Relaxed structures from a DFT study of these cases:
- iodoethane adsorbed on bare W(110)
- the reaction EtI → C2H4* + I* + H* (in which further bonds part too; EtI = iodoethane) on bare W(110)
- the reaction EtI → C2H5* + I* (EtI = iodoethane) on bare W(110)

They can include metastable forms and reference structures, such as a clean host or a free molecule. Learned potentials proposed many of the starting structures, and made any amorphous part.

A slab (C2H5IW64), relaxed in r2SCAN+rVV10 with the first 32 atoms held:
72
Lattice="10.9511 0 0 -3.6504 10.3248 0 0 0 25" pbc="T T F"
W 0.913 1.291 6
W 3.65 1.291 6
W 6.388 1.291 6
W 9.126 1.291 6
W 0 3.872 6
W 2.738 3.872 6
W 5.476 3.872 6
W 8.213 3.872 6
W -0.913 6.453 6
W 1.825 6.453 6
W 4.563 6.453 6
W 7.301 6.453 6
W -1.825 9.034 6
W 0.913 9.034 6
W 3.65 9.034 6
W 6.388 9.034 6
W 0 0 8.235
W 2.738 0 8.235
W 5.476 0 8.235
W 8.213 0 8.235
W -0.913 2.581 8.235
W 1.825 2.581 8.235
W 4.563 2.581 8.235
W 7.301 2.581 8.235
W -1.825 5.162 8.235
W 0.913 5.162 8.235
W 3.65 5.162 8.235
W 6.388 5.162 8.235
W -2.738 7.744 8.235
W 0 7.744 8.235
W 2.738 7.744 8.235
W 5.476 7.744 8.235
W 0.904 1.287 10.473
W 3.648 1.294 10.486
W 6.382 1.295 10.482
W 9.124 1.291 10.475
W 0.005 3.867 10.481
W 2.74 3.865 10.484
W 5.486 3.872 10.47
W 8.216 3.871 10.474
W -0.913 6.452 10.478
W 1.821 6.455 10.47
W 4.562 6.454 10.478
W 7.303 6.454 10.481
W -1.824 9.032 10.477
W 0.915 9.034 10.472
W 3.65 9.035 10.479
W 6.386 9.033 10.482
W 8.21 0.002 12.642
W -0.912 2.585 12.642
W 7.303 2.58 12.641
W -1.824 5.164 12.642
W 0.916 5.175 12.642
W 3.654 5.191 12.609
W 6.397 5.166 12.635
W 0.003 7.738 12.646
W 2.732 7.748 12.642
W 5.48 7.744 12.648
W 8.212 7.743 12.648
W -0.918 10.289 12.616
W 1.823 10.306 12.644
W 7.292 10.323 12.636
W 1.793 2.6 12.693
W 4.595 2.571 12.69
I 3.203 2.378 15.119
H 3.608 5.022 15.491
H 1.082 4.776 15.59
C 3.106 4.36 16.201
C 1.688 4.736 16.502
H 1.663 5.735 16.949
H 3.733 4.187 17.075
H 1.216 4.04 17.197

A slab (C2H5IW64), relaxed in r2SCAN+rVV10 with the first 32 atoms held:
72
Lattice="10.9511 0 0 -3.6504 10.3248 0 0 0 25" pbc="T T F"
W 0.913 1.291 6
W 3.65 1.291 6
W 6.388 1.291 6
W 9.126 1.291 6
W 0 3.872 6
W 2.738 3.872 6
W 5.476 3.872 6
W 8.213 3.872 6
W -0.913 6.453 6
W 1.825 6.453 6
W 4.563 6.453 6
W 7.301 6.453 6
W -1.825 9.034 6
W 0.913 9.034 6
W 3.65 9.034 6
W 6.388 9.034 6
W 0 0 8.235
W 2.738 0 8.235
W 5.476 0 8.235
W 8.213 0 8.235
W -0.913 2.581 8.235
W 1.825 2.581 8.235
W 4.563 2.581 8.235
W 7.301 2.581 8.235
W -1.825 5.162 8.235
W 0.913 5.162 8.235
W 3.65 5.162 8.235
W 6.388 5.162 8.235
W -2.738 7.744 8.235
W 0 7.744 8.235
W 2.738 7.744 8.235
W 5.476 7.744 8.235
W 0.915 1.289 10.475
W 3.659 1.285 10.467
W 6.396 1.284 10.481
W 9.137 1.294 10.469
W -0.013 3.866 10.465
W 2.731 3.877 10.481
W 5.468 3.875 10.473
W 8.209 3.873 10.477
W 1.83 6.447 10.489
W -0.908 6.452 10.482
W 4.556 6.453 10.487
W 7.301 6.451 10.471
W -1.821 9.035 10.476
W 0.925 9.031 10.49
W 3.643 9.044 10.48
W 6.389 9.037 10.479
W 1.832 2.559 12.617
W 4.566 2.592 12.61
W 7.303 2.607 12.617
W 10.038 2.571 12.626
W -1.823 5.165 12.642
W 6.396 5.168 12.649
W -2.734 7.736 12.648
W 5.527 7.719 12.624
W -0.045 7.756 12.637
W -0.928 10.316 12.622
W 7.283 10.313 12.646
W 5.481 0.001 12.731
W 3.702 5.141 12.681
W 0.881 5.16 12.659
W 2.75 7.761 12.706
W 4.574 10.311 12.664
C 3.113 9.635 14.459
H 4.85 0.518 14.613
H 4.137 10.061 14.706
H 3.199 8.596 14.825
I 2.289 5.914 14.991
C 5.695 0.051 15.244
H 6.094 0.915 15.775
H 1.5 9.71 15.915

A slab (C2H5IW64), relaxed in r2SCAN+rVV10 with the first 32 atoms held:
72
Lattice="10.9511 0 0 -3.6504 10.3248 0 0 0 25" pbc="T T F"
W 0.913 1.291 6
W 3.65 1.291 6
W 6.388 1.291 6
W 9.126 1.291 6
W 0 3.872 6
W 2.738 3.872 6
W 5.476 3.872 6
W 8.213 3.872 6
W -0.913 6.453 6
W 1.825 6.453 6
W 4.563 6.453 6
W 7.301 6.453 6
W -1.825 9.034 6
W 0.913 9.034 6
W 3.65 9.034 6
W 6.388 9.034 6
W 0 0 8.235
W 2.738 0 8.235
W 5.476 0 8.235
W 8.213 0 8.235
W -0.913 2.581 8.235
W 1.825 2.581 8.235
W 4.563 2.581 8.235
W 7.301 2.581 8.235
W -1.825 5.162 8.235
W 0.913 5.162 8.235
W 3.65 5.162 8.235
W 6.388 5.162 8.235
W -2.738 7.744 8.235
W 0 7.744 8.235
W 2.738 7.744 8.235
W 5.476 7.744 8.235
W 0.921 1.292 10.474
W 3.652 1.29 10.475
W 6.394 1.286 10.482
W 9.128 1.287 10.485
W -0.001 3.874 10.477
W 2.739 3.873 10.482
W 5.476 3.87 10.478
W 8.211 3.872 10.472
W -0.912 6.454 10.478
W 1.823 6.452 10.482
W 4.565 6.452 10.478
W 7.305 6.451 10.469
W -1.83 9.039 10.481
W 0.91 9.035 10.475
W 3.64 9.033 10.469
W 6.386 9.041 10.485
W 5.474 0.001 12.641
W -0.905 2.617 12.615
W 1.834 2.583 12.637
W 4.566 2.581 12.642
W 7.303 2.601 12.642
W -1.828 5.169 12.645
W 0.914 5.163 12.648
W 3.646 5.161 12.649
W 6.394 5.158 12.642
W -0.001 7.743 12.644
W 2.729 7.74 12.634
W 5.475 7.716 12.609
W 8.21 7.73 12.64
W -0.913 10.321 12.643
W 8.182 0.01 12.691
W -3.618 10.305 12.694
I 9.548 0.218 15.122
H 6.236 7.893 15.46
H 3.745 8.244 15.812
C 5.835 8.571 16.219
C 4.434 8.266 16.661
H 6.555 8.712 17.024
H 4.411 7.273 17.122
H 4.068 8.986 17.393

A slab (C2H5IW64), relaxed in r2SCAN+rVV10 with the first 32 atoms held:
72
Lattice="10.9511 0 0 -3.6504 10.3248 0 0 0 25" pbc="T T F"
W 0.913 1.291 6
W 3.65 1.291 6
W 6.388 1.291 6
W 9.126 1.291 6
W 0 3.872 6
W 2.738 3.872 6
W 5.476 3.872 6
W 8.213 3.872 6
W -0.913 6.453 6
W 1.825 6.453 6
W 4.563 6.453 6
W 7.301 6.453 6
W -1.825 9.034 6
W 0.913 9.034 6
W 3.65 9.034 6
W 6.388 9.034 6
W 0 0 8.235
W 2.738 0 8.235
W 5.476 0 8.235
W 8.213 0 8.235
W -0.913 2.581 8.235
W 1.825 2.581 8.235
W 4.563 2.581 8.235
W 7.301 2.581 8.235
W -1.825 5.162 8.235
W 0.913 5.162 8.235
W 3.65 5.162 8.235
W 6.388 5.162 8.235
W -2.738 7.744 8.235
W 0 7.744 8.235
W 2.738 7.744 8.235
W 5.476 7.744 8.235
W 0.912 1.288 10.482
W 3.651 1.289 10.475
W 6.386 1.293 10.475
W 9.126 1.292 10.482
W -0.003 3.872 10.477
W 2.739 3.863 10.475
W 5.469 3.875 10.482
W 8.213 3.871 10.479
W 7.305 6.449 10.469
W -0.914 6.454 10.472
W 1.829 6.452 10.485
W 4.556 6.453 10.485
W -1.823 9.034 10.479
W 0.919 9.031 10.481
W 3.648 9.045 10.469
W 6.39 9.033 10.478
W 0 0.005 12.648
W 5.474 0.001 12.641
W 8.213 0.01 12.635
W -0.912 2.58 12.648
W 1.826 2.572 12.637
W 4.566 2.583 12.643
W 7.303 2.582 12.645
W 0.882 5.143 12.616
W 6.4 5.17 12.641
W 9.119 5.162 12.646
W -2.732 7.739 12.641
W -0.018 7.735 12.643
W 5.501 7.754 12.608
W -0.91 10.322 12.642
W 3.68 5.138 12.695
W 2.719 7.769 12.687
I 2.966 6.418 15.119
H 5.573 6.984 15.473
H 4.416 9.227 15.746
C 4.792 7.159 16.217
C 4.613 8.594 16.616
H 4.886 6.458 17.045
H 5.536 8.957 17.078
H 3.802 8.723 17.334

A slab (C2H5IW64), relaxed in r2SCAN+rVV10 with the first 32 atoms held:
72
Lattice="10.9511 0 0 -3.6504 10.3248 0 0 0 25" pbc="T T F"
W 0.913 1.291 6
W 3.65 1.291 6
W 6.388 1.291 6
W 9.126 1.291 6
W 0 3.872 6
W 2.738 3.872 6
W 5.476 3.872 6
W 8.213 3.872 6
W -0.913 6.453 6
W 1.825 6.453 6
W 4.563 6.453 6
W 7.301 6.453 6
W -1.825 9.034 6
W 0.913 9.034 6
W 3.65 9.034 6
W 6.388 9.034 6
W 0 0 8.235
W 2.738 0 8.235
W 5.476 0 8.235
W 8.213 0 8.235
W -0.913 2.581 8.235
W 1.825 2.581 8.235
W 4.563 2.581 8.235
W 7.301 2.581 8.235
W -1.825 5.162 8.235
W 0.913 5.162 8.235
W 3.65 5.162 8.235
W 6.388 5.162 8.235
W -2.738 7.744 8.235
W 0 7.744 8.235
W 2.738 7.744 8.235
W 5.476 7.744 8.235
W 0.916 1.289 10.478
W 3.653 1.295 10.464
W 6.398 1.288 10.481
W 9.125 1.298 10.471
W -0.016 3.864 10.466
W 2.733 3.877 10.486
W 5.471 3.88 10.474
W 8.206 3.876 10.474
W -0.91 6.449 10.48
W 1.822 6.453 10.487
W 4.557 6.456 10.495
W 7.298 6.453 10.469
W -1.823 9.03 10.472
W 0.913 9.032 10.482
W 3.651 9.035 10.487
W 6.382 9.042 10.487
W 0.02 0.011 12.631
W 2.738 0 12.646
W 5.424 0.027 12.624
W 1.822 2.565 12.624
W 4.554 2.581 12.639
W 7.286 2.595 12.619
W 10.033 2.584 12.621
W -1.83 5.174 12.634
W -2.735 7.752 12.647
W -0.024 7.777 12.649
W 8.225 0.007 12.732
W 3.693 5.127 12.67
W 0.871 5.159 12.661
W 6.386 5.179 12.65
W 5.539 7.739 12.652
W 2.705 7.789 12.692
C 4.371 8.696 14.386
H 8.142 0.653 14.643
H 5.151 7.948 14.726
H 3.405 8.242 14.713
I 2.268 5.772 15.02
C 4.541 9.974 15.206
H 5.506 10.002 15.709
H 3.724 10.099 15.919

A slab (C2H5IW64), relaxed in r2SCAN+rVV10 with the first 32 atoms held:
72
Lattice="10.9511 0 0 -3.6504 10.3248 0 0 0 25" pbc="T T F"
W 0.913 1.291 6
W 3.65 1.291 6
W 6.388 1.291 6
W 9.126 1.291 6
W 0 3.872 6
W 2.738 3.872 6
W 5.476 3.872 6
W 8.213 3.872 6
W -0.913 6.453 6
W 1.825 6.453 6
W 4.563 6.453 6
W 7.301 6.453 6
W -1.825 9.034 6
W 0.913 9.034 6
W 3.65 9.034 6
W 6.388 9.034 6
W 0 0 8.235
W 2.738 0 8.235
W 5.476 0 8.235
W 8.213 0 8.235
W -0.913 2.581 8.235
W 1.825 2.581 8.235
W 4.563 2.581 8.235
W 7.301 2.581 8.235
W -1.825 5.162 8.235
W 0.913 5.162 8.235
W 3.65 5.162 8.235
W 6.388 5.162 8.235
W -2.738 7.744 8.235
W 0 7.744 8.235
W 2.738 7.744 8.235
W 5.476 7.744 8.235
W 0.914 1.289 10.478
W 3.655 1.288 10.469
W 6.388 1.291 10.479
W 9.124 1.289 10.481
W -0.011 3.871 10.471
W 2.735 3.878 10.485
W 5.47 3.877 10.48
W 8.211 3.873 10.475
W -0.907 6.448 10.482
W 1.828 6.449 10.486
W 4.572 6.456 10.474
W 7.303 6.452 10.474
W -1.824 9.033 10.478
W 0.911 9.035 10.472
W 3.649 9.037 10.477
W 6.39 9.036 10.482
W 5.471 0.007 12.647
W 8.215 0 12.648
W 1.824 2.553 12.611
W 4.56 2.57 12.641
W 7.299 2.58 12.644
W 10.031 2.577 12.633
W -1.826 5.165 12.641
W 6.388 5.158 12.643
W -2.735 7.743 12.642
W 5.484 7.745 12.636
W 0.003 7.761 12.644
W 2.744 7.781 12.616
W -0.907 10.319 12.642
W 7.298 10.321 12.648
W 3.683 5.142 12.694
W 0.883 5.173 12.691
I 2.276 5.383 15.118
H 1.836 2.757 15.523
H 3.451 3.185 16.173
C 2.386 3.411 16.203
H 0.741 3.8 17.547
C 1.796 3.524 17.58
H 1.869 2.555 18.084
H 2.329 4.253 18.192

A slab (C2H5IW64), relaxed in r2SCAN+rVV10 with the first 32 atoms held:
72
Lattice="10.9511 0 0 -3.6504 10.3248 0 0 0 25" pbc="T T F"
W 0.913 1.291 6
W 3.65 1.291 6
W 6.388 1.291 6
W 9.126 1.291 6
W 0 3.872 6
W 2.738 3.872 6
W 5.476 3.872 6
W 8.213 3.872 6
W -0.913 6.453 6
W 1.825 6.453 6
W 4.563 6.453 6
W 7.301 6.453 6
W -1.825 9.034 6
W 0.913 9.034 6
W 3.65 9.034 6
W 6.388 9.034 6
W 0 0 8.235
W 2.738 0 8.235
W 5.476 0 8.235
W 8.213 0 8.235
W -0.913 2.581 8.235
W 1.825 2.581 8.235
W 4.563 2.581 8.235
W 7.301 2.581 8.235
W -1.825 5.162 8.235
W 0.913 5.162 8.235
W 3.65 5.162 8.235
W 6.388 5.162 8.235
W -2.738 7.744 8.235
W 0 7.744 8.235
W 2.738 7.744 8.235
W 5.476 7.744 8.235
W 0.915 1.289 10.478
W 3.656 1.286 10.479
W 6.393 1.288 10.478
W 9.125 1.291 10.492
W -0.005 3.862 10.465
W 2.738 3.869 10.488
W 5.473 3.867 10.482
W 8.227 3.885 10.456
W -0.905 6.444 10.483
W 1.831 6.444 10.485
W 4.56 6.449 10.475
W 7.301 6.453 10.469
W -1.823 9.034 10.481
W 0.902 9.02 10.466
W 3.648 9.05 10.479
W 6.385 9.042 10.486
W 1.841 2.558 12.633
W 7.316 2.61 12.632
W 10.034 2.574 12.636
W -1.809 5.171 12.626
W 6.385 5.184 12.631
W -2.737 7.745 12.638
W 2.763 7.717 12.625
W 5.486 7.732 12.64
W 2.733 0.012 12.655
W 5.523 0.008 12.719
W 4.559 2.566 12.676
W 3.715 5.103 12.693
W 0.889 5.154 12.663
W -0.017 7.764 12.657
W 4.585 10.272 12.709
W 7.299 10.322 12.651
H 0.348 9.432 13.761
C 6.07 1.682 14.39
C 6.622 0.286 14.567
H 6.935 2.428 14.591
H 7.74 0.319 14.754
I 2.303 6.111 14.948
H 5.304 2 15.111
H 2.571 9.994 15.373

A slab (C2H5IW64), relaxed in r2SCAN+rVV10 with the first 32 atoms held:
72
Lattice="10.9511 0 0 -3.6504 10.3248 0 0 0 25" pbc="T T F"
W 0.913 1.291 6
W 3.65 1.291 6
W 6.388 1.291 6
W 9.126 1.291 6
W 0 3.872 6
W 2.738 3.872 6
W 5.476 3.872 6
W 8.213 3.872 6
W -0.913 6.453 6
W 1.825 6.453 6
W 4.563 6.453 6
W 7.301 6.453 6
W -1.825 9.034 6
W 0.913 9.034 6
W 3.65 9.034 6
W 6.388 9.034 6
W 0 0 8.235
W 2.738 0 8.235
W 5.476 0 8.235
W 8.213 0 8.235
W -0.913 2.581 8.235
W 1.825 2.581 8.235
W 4.563 2.581 8.235
W 7.301 2.581 8.235
W -1.825 5.162 8.235
W 0.913 5.162 8.235
W 3.65 5.162 8.235
W 6.388 5.162 8.235
W -2.738 7.744 8.235
W 0 7.744 8.235
W 2.738 7.744 8.235
W 5.476 7.744 8.235
W 0.916 1.294 10.482
W 3.654 1.287 10.477
W 6.372 1.288 10.479
W 9.129 1.295 10.475
W 0.002 3.872 10.488
W 2.743 3.869 10.48
W 5.485 3.887 10.466
W 8.224 3.869 10.485
W 7.312 6.449 10.483
W -0.905 6.461 10.464
W 1.827 6.451 10.478
W 4.563 6.451 10.481
W -1.833 9.017 10.456
W 0.912 9.035 10.492
W 3.642 9.035 10.486
W 6.389 9.034 10.47
W 7.335 2.566 12.625
W 0.939 5.155 12.633
W 0.005 7.75 12.636
W 5.473 7.743 12.638
W 8.21 7.726 12.626
W -0.934 10.301 12.632
W 4.577 10.319 12.64
W 7.278 10.321 12.631
W -0.835 2.541 12.693
W 4.571 2.533 12.718
W 1.838 2.59 12.676
W -1.825 5.188 12.664
W 3.637 5.162 12.655
W 6.363 5.172 12.656
W 2.738 7.746 12.652
W 1.883 10.321 12.709
H 4.912 4.271 13.761
C 3.176 1.462 14.39
H 2.761 0.398 14.591
C 4.676 1.406 14.567
H 5.017 0.341 14.755
I 8.695 3.534 14.95
H 2.62 2.077 15.11
H 5.124 1.99 15.373

A slab (C2H5IW64), relaxed in r2SCAN+rVV10 with the first 32 atoms held:
72
Lattice="10.9511 0 0 -3.6504 10.3248 0 0 0 25" pbc="T T F"
W 0.913 1.291 6
W 3.65 1.291 6
W 6.388 1.291 6
W 9.126 1.291 6
W 0 3.872 6
W 2.738 3.872 6
W 5.476 3.872 6
W 8.213 3.872 6
W -0.913 6.453 6
W 1.825 6.453 6
W 4.563 6.453 6
W 7.301 6.453 6
W -1.825 9.034 6
W 0.913 9.034 6
W 3.65 9.034 6
W 6.388 9.034 6
W 0 0 8.235
W 2.738 0 8.235
W 5.476 0 8.235
W 8.213 0 8.235
W -0.913 2.581 8.235
W 1.825 2.581 8.235
W 4.563 2.581 8.235
W 7.301 2.581 8.235
W -1.825 5.162 8.235
W 0.913 5.162 8.235
W 3.65 5.162 8.235
W 6.388 5.162 8.235
W -2.738 7.744 8.235
W 0 7.744 8.235
W 2.738 7.744 8.235
W 5.476 7.744 8.235
W 0.919 1.281 10.484
W 3.651 1.288 10.474
W 6.383 1.297 10.48
W 9.122 1.288 10.472
W -0.017 3.866 10.456
W 2.734 3.878 10.49
W 5.467 3.885 10.472
W 8.208 3.871 10.481
W -0.907 6.45 10.482
W 1.829 6.454 10.483
W 4.556 6.456 10.489
W 7.301 6.454 10.476
W -1.824 9.03 10.479
W 0.908 9.037 10.49
W 3.653 9.047 10.459
W 6.389 9.035 10.481
W 8.201 0.002 12.634
W 10.937 0.011 12.628
W 1.78 2.606 12.607
W 7.307 2.581 12.623
W 10.036 2.582 12.635
W -1.829 5.173 12.642
W 6.384 5.163 12.642
W -2.737 7.747 12.639
W -0.04 7.749 12.643
W 5.49 7.745 12.631
W 1.856 10.286 12.646
W 2.756 0.012 12.747
W 4.522 2.583 12.673
W 3.693 5.117 12.688
W 0.874 5.157 12.666
W 2.741 7.77 12.667
C 4.284 0.869 14.364
H 2.148 0.049 14.66
H 5.211 0.33 14.727
H 4.489 1.953 14.657
I 2.284 6.111 14.945
C 3.107 0.389 15.209
H 2.706 1.196 15.824
H -0.277 9.854 15.822
